Relaxed structures: P-31m Ta2N(11-2-1) on Cmcm LaRh(111)

2 cells of Ta2N(11-2-1) on 3 of LaRh(111), with [1-21-3] along [11-2]; the film is strained by +1.8% and −2.4% in the plane and +0.4% along its normal. The learned potential PET-MAD placed the film on the substrate, for up to three pairs of terminations. DFT then relaxed up to 6 Å on each side of the interface, with the rest of the substrate held and the rest of the film rigid, and the same atoms of each slab alone.

The interface (30 La, 30 N, 30 Rh and 60 Ta atoms), relaxed in r2SCAN+rVV10:
150
Lattice="4.3236 5.9303 0 -12.7845 5.9303 0 0 0 38.4" pbc="T T F"
La -10.159 7.328 7.136
La -4.456 7.328 7.136
La 1.247 7.328 7.136
Rh -0.565 1.914 7.422
Rh -7.647 7.844 7.422
Rh -1.944 7.844 7.422
La -7.208 4.77 7.768
La -1.505 4.77 7.768
La -8.587 10.701 7.768
Rh -4.425 4.326 7.957
Rh 1.278 4.326 7.957
Rh -5.804 10.256 7.957
Rh -2.583 2.619 9.646
Rh -9.665 8.55 9.646
Rh -3.963 8.55 9.646
La 0.304 2.174 9.987
La -6.778 8.104 9.987
La -1.075 8.104 9.987
La -9.606 5.538 10.446
La -3.903 5.538 10.446
La 1.799 5.538 10.446
Rh -6.768 5.028 10.618
Rh -1.065 5.028 10.618
Rh -8.147 10.958 10.618
Rh -5.153 3.402 12.425
Rh 0.55 3.403 12.425
Rh -6.532 9.333 12.425
La -2.302 2.841 12.564
La -9.384 8.772 12.564
La -3.681 8.772 12.564
La -12.235 6.28 13.18
La -6.532 6.28 13.18
La -0.829 6.28 13.18
Rh -9.383 5.719 13.319
Rh -3.681 5.719 13.319
Rh 2.022 5.719 13.319
Rh -2.046 4.081 15.204
Rh -9.137 9.948 15.187
La -4.9 3.675 15.294
La 0.797 3.669 15.321
Rh -7.851 4.077 15.318
La -6.309 9.557 15.291
La -9.147 6.976 15.941
La -2.043 1.063 15.962
Rh -11.987 6.406 16.033
La -3.395 6.996 15.984
Rh -6.197 6.378 16.06
Rh -0.519 6.452 16.095
La -7.647 4.428 18.231
La -1.864 4.495 18.209
La -9.077 10.309 18.219
Rh -4.586 5.053 18.292
Rh 1.092 4.965 18.356
La -0.379 7.859 18.433
La 0.927 1.757 18.461
La -6.15 7.655 18.469
Rh -1.852 1.583 19.097
Rh -8.886 7.306 19.057
Rh -2.927 7.399 19.235
Rh -6.4 10.599 19.267
Ta -3.614 3.54 20.968
Ta -4.312 6.333 21.017
Ta 1.41 6.295 21.009
Ta -10.076 6.421 21.043
N 0.99 1.624 21.108
Ta 2.11 3.489 21.088
N 0.247 4.539 21.136
N -6.07 7.525 21.095
Ta -4.96 9.345 21.092
N -5.439 4.54 21.159
Ta -7.892 8.699 21.29
Ta -8.589 11.578 21.334
Ta -0.798 2.703 21.383
Ta -1.566 5.587 21.419
Ta -7.165 5.709 21.399
Ta -2.18 8.684 21.36
N -2.662 2.162 22.257
N -9.032 5.141 22.295
Ta 1.164 1.661 23.329
Ta 0.482 4.605 23.348
Ta -5.902 7.569 23.309
Ta -0.159 7.589 23.271
Ta -6.562 10.553 23.335
Ta -5.19 4.616 23.354
N -1.299 5.73 23.492
N -7.696 8.703 23.451
N -1.968 8.657 23.497
N -8.382 11.613 23.469
Ta -1.732 0.852 23.66
Ta -8.091 3.843 23.681
Ta -2.414 3.818 23.675
Ta -8.787 6.813 23.658
Ta -3.101 6.816 23.703
Ta -9.491 9.763 23.68
N 1.471 3.315 24.677
N -4.926 6.291 24.673
Ta -6.043 2.805 25.632
Ta -1.038 5.784 25.642
Ta -7.422 8.745 25.642
Ta -8.12 11.701 25.634
Ta -0.359 2.792 25.657
Ta -6.748 5.772 25.653
N -1.461 0.927 25.799
N -7.848 3.896 25.814
N -2.148 3.901 25.819
N -8.54 6.874 25.812
Ta -3.26 2.028 26.012
Ta -9.652 4.993 26.012
Ta -3.949 4.994 26.015
Ta 1.753 4.988 26.009
Ta -10.341 7.959 26.015
Ta -4.639 7.953 26.009
N -0.759 7.451 26.985
N -7.151 10.416 26.985
Ta -1.228 0.991 27.972
Ta -7.62 3.956 27.972
Ta -1.92 3.965 27.978
Ta -8.312 6.93 27.978
Ta -2.564 6.932 27.994
Ta -8.957 9.897 27.994
N 2.015 5.042 28.181
N -3.688 5.066 28.184
N -10.08 8.031 28.184
N -4.378 8.007 28.181
Ta -4.772 3.163 28.341
Ta -11.165 6.128 28.341
Ta 0.228 6.149 28.33
Ta -6.165 9.115 28.33
Ta 0.9 3.169 28.394
Ta -5.493 6.134 28.394
N -0.982 2.618 29.291
N -7.374 5.583 29.291
Ta -2.86 2.111 30.207
Ta -9.252 5.076 30.207
Ta 2.204 5.125 30.335
Ta -4.189 8.09 30.335
Ta -3.522 5.09 30.367
Ta -9.915 8.055 30.367
Ta -0.006 1.271 30.539
Ta -6.398 4.237 30.539
Ta -0.701 4.331 30.487
Ta -7.093 7.296 30.487
N 0.383 6.181 30.629
Ta -1.435 7.25 30.624
N -6.009 9.146 30.629
Ta -7.827 10.215 30.624
N -4.625 3.185 30.678
N -11.017 6.15 30.678
N -3.185 6.745 31.446
N -9.577 9.71 31.446

The strained slab of P-31m Ta2N(11-2-1) alone (30 N and 60 Ta atoms), relaxed in r2SCAN+rVV10:
90
Lattice="4.3236 5.9303 0 -12.7845 5.9303 0 0 0 24" pbc="T T F"
N 1.133 1.596 6.733
N -5.26 4.561 6.733
N 0.438 4.568 6.776
N -5.955 7.533 6.776
Ta 2.282 3.479 6.936
Ta -3.474 3.554 6.896
Ta -4.11 6.444 6.936
Ta 1.556 6.36 6.92
Ta -9.866 6.519 6.896
Ta -4.836 9.325 6.92
Ta -2.054 8.623 7.146
Ta -8.446 11.588 7.146
Ta -0.599 2.688 7.199
Ta -1.389 5.598 7.16
Ta -6.991 5.653 7.199
Ta -7.781 8.563 7.16
N -2.471 2.18 8.079
N -8.863 5.145 8.079
Ta -5.077 4.607 9.085
Ta 0.631 4.578 9.096
Ta -5.761 7.543 9.096
Ta -11.47 7.572 9.085
Ta -0.009 7.572 9.075
Ta -6.401 10.538 9.075
N -1.156 5.728 9.25
N -1.841 8.628 9.252
N -7.548 8.693 9.25
N -8.233 11.593 9.252
Ta -1.561 0.845 9.463
Ta -7.954 3.81 9.463
Ta -2.236 3.82 9.463
Ta -8.628 6.785 9.463
Ta -2.957 6.783 9.493
Ta -9.35 9.748 9.493
N 1.608 3.298 10.45
N -4.784 6.263 10.45
Ta -5.887 2.791 11.402
Ta -0.208 2.776 11.429
Ta -6.6 5.741 11.429
Ta -12.279 5.756 11.402
Ta -0.875 5.764 11.419
Ta -7.267 8.729 11.419
N -1.31 0.905 11.593
N -7.702 3.871 11.593
N -2.001 3.89 11.604
N -8.393 6.855 11.604
Ta -3.114 2.007 11.791
Ta -9.506 4.972 11.791
Ta -3.803 4.973 11.794
Ta 1.899 4.966 11.788
Ta -10.195 7.938 11.794
Ta -4.493 7.931 11.788
N -0.613 7.429 12.764
N -7.005 10.394 12.764
Ta -1.082 0.969 13.751
Ta -7.474 3.934 13.751
Ta -1.774 3.944 13.757
Ta -8.166 6.909 13.757
Ta -2.418 6.911 13.773
Ta -8.811 9.876 13.773
N -3.542 5.045 13.963
N 2.161 5.021 13.96
N -9.934 8.01 13.963
N -4.232 7.986 13.96
Ta -4.626 3.142 14.12
Ta -11.019 6.107 14.12
Ta 0.374 6.128 14.109
Ta -6.019 9.093 14.109
Ta 1.046 3.148 14.173
Ta -5.346 6.113 14.173
N -0.836 2.596 15.07
N -7.228 5.562 15.07
Ta -2.714 2.09 15.986
Ta -9.106 5.055 15.986
Ta -3.377 5.068 16.146
Ta 2.35 5.103 16.114
Ta -9.769 8.033 16.146
Ta -4.043 8.068 16.114
Ta 0.14 1.25 16.318
Ta -6.252 4.215 16.318
Ta -0.555 4.31 16.266
Ta -6.947 7.275 16.266
N 0.529 6.16 16.408
Ta -1.289 7.229 16.403
N -5.863 9.125 16.408
Ta -7.681 10.194 16.403
N -4.479 3.164 16.457
N -10.871 6.129 16.457
N -3.039 6.724 17.225
N -9.431 9.689 17.225

The interface (30 La, 30 N, 30 Rh and 60 Ta atoms), relaxed in r2SCAN+rVV10:
150
Lattice="4.3236 5.9303 0 -12.7845 5.9303 0 0 0 38.4" pbc="T T F"
La -10.159 7.328 7.521
La -4.456 7.328 7.521
La 1.247 7.328 7.521
Rh -0.565 1.914 7.807
Rh -7.647 7.844 7.807
Rh -1.944 7.844 7.807
La -7.208 4.77 8.153
La -1.505 4.77 8.153
La -8.587 10.701 8.153
Rh -4.425 4.326 8.342
Rh 1.278 4.326 8.342
Rh -5.804 10.256 8.342
Rh -2.583 2.619 10.031
Rh -9.665 8.55 10.031
Rh -3.963 8.55 10.031
La 0.304 2.174 10.372
La -6.778 8.104 10.372
La -1.075 8.104 10.372
La -9.606 5.538 10.831
La -3.903 5.538 10.831
La 1.799 5.538 10.831
Rh -6.768 5.028 11.004
Rh -1.065 5.028 11.004
Rh -8.147 10.958 11.004
Rh -5.153 3.402 12.81
Rh 0.55 3.403 12.81
Rh -6.532 9.333 12.81
La -2.302 2.841 12.949
La -9.384 8.772 12.949
La -3.681 8.772 12.949
La -12.235 6.28 13.565
La -6.532 6.28 13.565
La -0.829 6.28 13.565
Rh -9.383 5.719 13.704
Rh -3.681 5.719 13.704
Rh 2.022 5.719 13.704
Rh -7.825 4.085 15.579
Rh -2.187 4.062 15.643
La 0.716 3.645 15.666
La -4.971 3.667 15.652
La -6.379 9.572 15.67
Rh -9.264 10.007 15.652
La -2.054 1.05 16.341
La -9.159 6.976 16.337
La -3.396 7.051 16.282
Rh -6.237 6.52 16.391
Rh -0.522 6.431 16.509
Rh -11.961 6.436 16.552
La -7.703 4.484 18.494
La -1.91 4.526 18.519
La -9.018 10.394 18.516
La 1.17 2.033 18.897
La -5.849 7.817 18.853
La -0.147 7.902 18.858
Rh -8.514 7.265 19.297
Rh -10.68 5.144 19.491
Rh 0.684 5.13 19.505
Rh -2.971 7.523 19.451
Rh -1.496 1.43 19.604
Rh -5.097 4.988 19.896
N -3.113 5.59 20.477
N -9.659 8.575 20.454
Ta -6.312 3.145 21.394
Ta -7.772 9.049 21.408
Ta 0.045 0.093 21.468
Ta -0.668 3.209 21.49
Ta -7.052 6.11 21.453
Ta -1.364 6.104 21.453
N -5.946 7.987 21.515
N -0.223 7.963 21.532
N 0.451 5.035 21.588
N -6.632 10.893 21.551
Ta -9.873 6.879 21.711
Ta -3.44 3.911 21.767
Ta 2.263 3.954 21.75
Ta -4.18 6.839 21.787
Ta 1.535 6.866 21.8
Ta -4.865 9.825 21.775
N -0.93 1.466 22.737
N -7.321 4.42 22.713
Ta 0.924 1.984 23.683
Ta -5.48 4.947 23.728
Ta -6.153 7.934 23.721
Ta -0.437 7.914 23.741
Ta 0.264 4.971 23.776
Ta -6.812 10.867 23.758
N -3.666 3.875 23.904
N 2.044 3.851 23.887
N -10.053 6.838 23.877
N -4.356 6.811 23.914
Ta -1.863 2.782 24.1
Ta -8.271 5.732 24.072
Ta -2.55 5.735 24.079
Ta 3.128 5.75 24.092
Ta -8.948 8.699 24.087
Ta -3.244 8.7 24.07
N -0.737 6.262 25.088
N -7.134 9.214 25.082
Ta -3.919 3.793 26.048
Ta -10.311 6.758 26.048
Ta 1.777 3.788 26.053
Ta -4.615 6.753 26.053
Ta 1.09 6.759 26.053
Ta -5.303 9.724 26.053
N -2.127 2.705 26.234
N -8.519 5.67 26.234
N 2.891 5.677 26.242
N -3.501 8.642 26.242
Ta -0.329 1.626 26.424
Ta -6.721 4.591 26.424
Ta -1.018 4.597 26.421
Ta -7.41 7.562 26.421
Ta -1.708 7.556 26.427
Ta -8.1 10.521 26.427
N 1.493 2.133 27.397
N -4.899 5.098 27.397
Ta -2.361 2.648 28.379
Ta -8.754 5.613 28.379
Ta -3.08 5.623 28.375
Ta 2.654 5.632 28.378
Ta -9.472 8.588 28.375
Ta -3.738 8.597 28.378
N -1.272 4.55 28.606
N -7.664 7.515 28.606
N -1.955 7.478 28.606
N -8.347 10.443 28.606
Ta 0.522 3.441 28.742
Ta -5.87 6.406 28.742
Ta -5.182 3.45 28.755
Ta -11.575 6.415 28.755
Ta -0.131 6.416 28.777
Ta -6.523 9.381 28.777
N 1.72 6.957 29.729
N -4.672 9.922 29.729
Ta -0.711 1.54 30.623
Ta -7.103 4.505 30.623
Ta -1.491 4.421 30.685
Ta -7.884 7.386 30.685
Ta -2.163 7.488 30.704
Ta -8.555 10.453 30.704
Ta -4.24 5.29 30.899
Ta -10.633 8.255 30.899
Ta -3.551 2.369 31.023
N 0.366 3.435 31.025
Ta -9.944 5.334 31.023
Ta 1.465 5.263 30.985
N -6.026 6.4 31.025
Ta -4.927 8.228 30.985
N -5.323 3.419 31.069
N -11.715 6.384 31.069

The strained slab of P-31m Ta2N(11-2-1) alone (30 N and 60 Ta atoms), relaxed in r2SCAN+rVV10:
90
Lattice="4.3236 5.9303 0 -12.7845 5.9303 0 0 0 24" pbc="T T F"
N -3.071 5.625 6.746
N -9.463 8.59 6.746
N -4.477 2.083 7.543
N -10.87 5.048 7.543
N 0.538 5.06 7.584
Ta -1.314 6.119 7.606
N -5.854 8.025 7.584
Ta -7.707 9.084 7.606
Ta -6.279 3.064 7.75
Ta -12.672 6.029 7.75
Ta -0.598 3.256 7.791
Ta -6.99 6.221 7.791
Ta -3.379 3.986 7.856
Ta 2.347 3.989 7.872
Ta -9.771 6.952 7.856
Ta -4.045 6.954 7.872
Ta 1.571 6.927 7.991
Ta -4.821 9.892 7.991
N -0.894 1.496 8.909
N -7.286 4.461 8.909
Ta 0.983 2.034 9.862
Ta -5.409 4.999 9.862
Ta 0.347 5.039 9.893
Ta -6.045 8.004 9.893
Ta -0.332 7.956 9.881
Ta -6.724 10.921 9.881
N -3.591 3.943 10.031
N 2.124 3.887 10.026
N -9.983 6.909 10.031
N -4.268 6.852 10.026
Ta -2.469 5.786 10.221
Ta -8.861 8.751 10.221
Ta -1.828 2.816 10.256
Ta -8.22 5.781 10.256
Ta 3.182 5.784 10.257
Ta -3.21 8.749 10.257
N -0.664 6.308 11.239
N -7.057 9.273 11.239
Ta -3.856 3.843 12.204
Ta 1.84 3.838 12.209
Ta -10.249 6.808 12.204
Ta -4.552 6.804 12.209
Ta 1.152 6.809 12.209
Ta -5.24 9.774 12.209
N -2.064 2.755 12.39
N -8.456 5.72 12.39
N 2.954 5.726 12.398
N -3.439 8.692 12.398
Ta -0.266 1.676 12.579
Ta -6.658 4.641 12.579
Ta -0.955 4.647 12.577
Ta -7.347 7.612 12.577
Ta -1.645 7.606 12.583
Ta -8.037 10.571 12.583
N 1.556 2.183 13.553
N -4.836 5.148 13.553
Ta -2.299 2.698 14.534
Ta -8.691 5.663 14.534
Ta -3.017 5.673 14.531
Ta 2.717 5.682 14.534
Ta -9.409 8.638 14.531
Ta -3.675 8.647 14.534
N -1.209 4.6 14.761
N -1.892 7.528 14.761
N -7.602 7.565 14.761
N -8.284 10.493 14.761
Ta -5.12 3.5 14.911
Ta 0.585 3.491 14.898
Ta -11.512 6.465 14.911
Ta -5.807 6.456 14.898
Ta -0.068 6.466 14.933
Ta -6.461 9.431 14.933
N 1.783 7.007 15.884
N -4.609 9.972 15.884
Ta -0.648 1.59 16.779
Ta -1.429 4.471 16.841
Ta -7.04 4.555 16.779
Ta -7.821 7.436 16.841
Ta -2.1 7.538 16.859
Ta -8.492 10.503 16.859
Ta -4.178 5.34 17.055
Ta 1.527 5.313 17.14
Ta -10.57 8.305 17.055
Ta -4.865 8.278 17.14
Ta -3.489 2.419 17.179
N -5.26 3.469 17.225
N 0.429 3.485 17.18
Ta -9.881 5.384 17.179
N -11.652 6.434 17.225
N -5.963 6.45 17.18
